Relaxed structures: P-4m2 InGaSb2(100) [zincblende (110)] on F-43m SiC(110)

1 cell of InGaSb2(100) on 2 of SiC(110), with [010] along [001]; the film is strained by −2.1% and −3.7% in the plane and +2.4% along its normal. The learned potential PET-MAD placed the film on the substrate, for up to three pairs of terminations. DFT then relaxed up to 6 Å on each side of the interface, with the rest of the substrate held and the rest of the film rigid, and the same atoms of each slab alone.

The interface (24 C, 5 Ga, 5 In, 10 Sb and 24 Si atoms), relaxed in r2SCAN+rVV10:
68
Lattice="0 4.3503 0 -6.1523 0 0 0 0 53.76" pbc="T T F"
C -3.079 1.129 7.251
C -0.002 1.129 7.251
Si -4.618 1.952 7.489
Si -1.542 1.952 7.489
Si -3.077 0.003 8.72
Si -0.001 0.003 8.72
C -4.616 3.291 8.758
C -1.54 3.291 8.758
C -3.078 1.085 10.303
C -0.002 1.085 10.303
Si -4.616 2.173 10.329
Si -1.539 2.173 10.329
Si -3.077 0.003 11.843
Si -0.001 0.003 11.843
C -4.616 3.267 11.847
C -1.54 3.267 11.847
C -3.076 1.088 13.382
C 0 1.088 13.382
Si -4.614 2.175 13.382
Si -1.538 2.175 13.382
Si -3.076 0 14.92
Si 0 0 14.92
C -4.614 3.263 14.92
C -1.538 3.263 14.92
C -3.076 1.088 16.458
C 0 1.088 16.458
Si -4.614 2.175 16.458
Si -1.538 2.175 16.458
Si -3.076 0 17.996
Si 0 0 17.996
C -4.614 3.263 17.996
C -1.538 3.263 17.996
C -3.078 1.088 19.54
C -0.003 1.09 19.531
Si -4.615 2.175 19.532
Si -1.541 2.177 19.538
Si -3.079 0.001 21.083
Si -0.001 0.003 21.065
C -4.617 3.264 21.066
C -1.542 3.268 21.083
C -3.069 1.088 22.628
C -0.004 1.099 22.596
Si -4.613 2.191 22.611
Si -1.553 2.169 22.62
C -4.623 3.308 24.127
Si -0.038 4.329 24.108
Si -3.131 0.035 24.218
C -1.547 3.234 24.189
Ga -4.262 1.954 25.611
Sb -0.767 1.819 25.837
Sb -3.744 3.177 27.987
In -2.048 1 28.228
Ga -4.991 3.087 30.328
Sb -0.293 0.916 30.359
In -1.914 0.947 32.615
Sb -3.611 3.124 32.613
Sb -0.316 0.948 34.889
Ga -4.999 3.122 34.888
In -1.914 0.947 37.164
Sb -3.611 3.124 37.162
Sb -0.316 0.948 39.438
Ga -4.999 3.122 39.437
In -1.914 0.947 41.713
Sb -3.611 3.124 41.712
Sb -0.274 0.945 43.971
Ga -4.934 3.121 44.047
In -2.371 0.946 45.763
Sb -3.877 3.12 46.507

The strained slab of P-4m2 InGaSb2(100) [zincblende (110)] alone (5 Ga, 5 In and 10 Sb atoms), relaxed in r2SCAN+rVV10:
20
Lattice="0 4.3503 0 -6.1523 0 0 0 0 34.56" pbc="T T F"
Sb -0.555 0.986 6.72
Ga -5.53 3.161 7.641
In -1.933 0.988 9.204
Sb -3.653 3.163 9.474
Sb -0.421 0.989 11.598
Ga -5.089 3.164 11.708
In -1.974 0.989 13.934
Sb -3.672 3.166 13.932
Sb -0.376 0.989 16.209
Ga -5.059 3.164 16.207
In -1.974 0.989 18.484
Sb -3.672 3.166 18.482
Sb -0.376 0.989 20.758
Ga -5.059 3.164 20.756
In -1.974 0.989 23.033
Sb -3.672 3.166 23.031
Sb -0.334 0.987 25.291
Ga -4.994 3.162 25.367
In -2.431 0.987 27.082
Sb -3.938 3.161 27.826

The interface (24 C, 5 Ga, 5 In, 10 Sb and 24 Si atoms), relaxed in r2SCAN+rVV10:
68
Lattice="0 4.3503 0 -6.1523 0 0 0 0 53.76" pbc="T T F"
C -3.079 1.129 6.922
C -0.002 1.129 6.922
Si -4.618 1.952 7.159
Si -1.542 1.952 7.159
Si -3.077 0.003 8.391
Si -0.001 0.003 8.391
C -4.616 3.291 8.428
C -1.54 3.291 8.428
C -3.078 1.085 9.973
C -0.002 1.085 9.973
Si -4.616 2.173 9.999
Si -1.539 2.173 9.999
Si -3.077 0.003 11.513
Si -0.001 0.003 11.513
C -4.616 3.267 11.518
C -1.54 3.267 11.518
C -3.076 1.088 13.052
C 0 1.088 13.052
Si -4.614 2.175 13.052
Si -1.538 2.175 13.052
Si -3.076 0 14.59
Si 0 0 14.59
C -4.614 3.263 14.59
C -1.538 3.263 14.59
C -3.076 1.088 16.128
C 0 1.088 16.128
Si -4.614 2.175 16.128
Si -1.538 2.175 16.128
Si -3.076 0 17.666
Si 0 0 17.666
C -4.614 3.263 17.666
C -1.538 3.263 17.666
C -3.076 1.087 19.212
C -0.001 1.095 19.2
Si -4.609 2.179 19.207
Si -1.544 2.179 19.209
C -4.611 3.259 20.74
Si -6.15 4.342 20.717
Si -3.081 0.004 20.759
C -1.543 3.263 20.752
C -3.081 1.101 22.321
C -0.004 1.12 22.262
Si -4.611 2.185 22.32
Si -1.552 2.171 22.308
Si -6.12 4.161 23.533
C -4.638 3.266 23.803
C -1.526 3.318 23.8
Si -3.134 4.281 23.816
In -1.278 2.752 25.983
Sb -2.924 0.624 26.303
Sb -5.834 2.892 28.26
Ga -4.42 0.724 28.445
In -1.29 2.878 30.543
Sb -2.983 0.703 30.645
Ga -4.41 0.709 32.865
Sb -5.88 2.884 32.866
Sb -3.023 0.711 35.14
In -1.326 2.884 35.141
Ga -4.41 0.709 37.414
Sb -5.88 2.884 37.416
Sb -3.023 0.711 39.689
In -1.326 2.884 39.691
Ga -4.41 0.709 41.964
Sb -5.88 2.884 41.965
Sb -2.973 0.708 44.171
In -1.232 2.883 44.361
Ga -4.857 0.705 45.981
Sb -6.042 2.88 46.87

The strained slab of P-4m2 InGaSb2(100) [zincblende (110)] alone (5 Ga, 5 In and 10 Sb atoms), relaxed in r2SCAN+rVV10:
20
Lattice="0 4.3503 0 -6.1523 0 0 0 0 34.56" pbc="T T F"
Sb -3.32 0.732 6.743
In -1.815 2.908 7.492
Ga -4.38 0.731 9.2
Sb -5.87 2.907 9.285
Sb -3.053 0.736 11.533
In -1.345 2.91 11.551
Ga -4.426 0.733 13.811
Sb -5.895 2.908 13.813
Sb -3.038 0.734 16.086
In -1.341 2.908 16.088
Ga -4.426 0.733 18.361
Sb -5.895 2.908 18.362
Sb -3.038 0.734 20.635
In -1.341 2.908 20.637
Ga -4.426 0.733 22.91
Sb -5.895 2.908 22.911
Sb -2.988 0.731 25.117
In -1.248 2.907 25.307
Ga -4.872 0.729 26.927
Sb -6.058 2.904 27.817
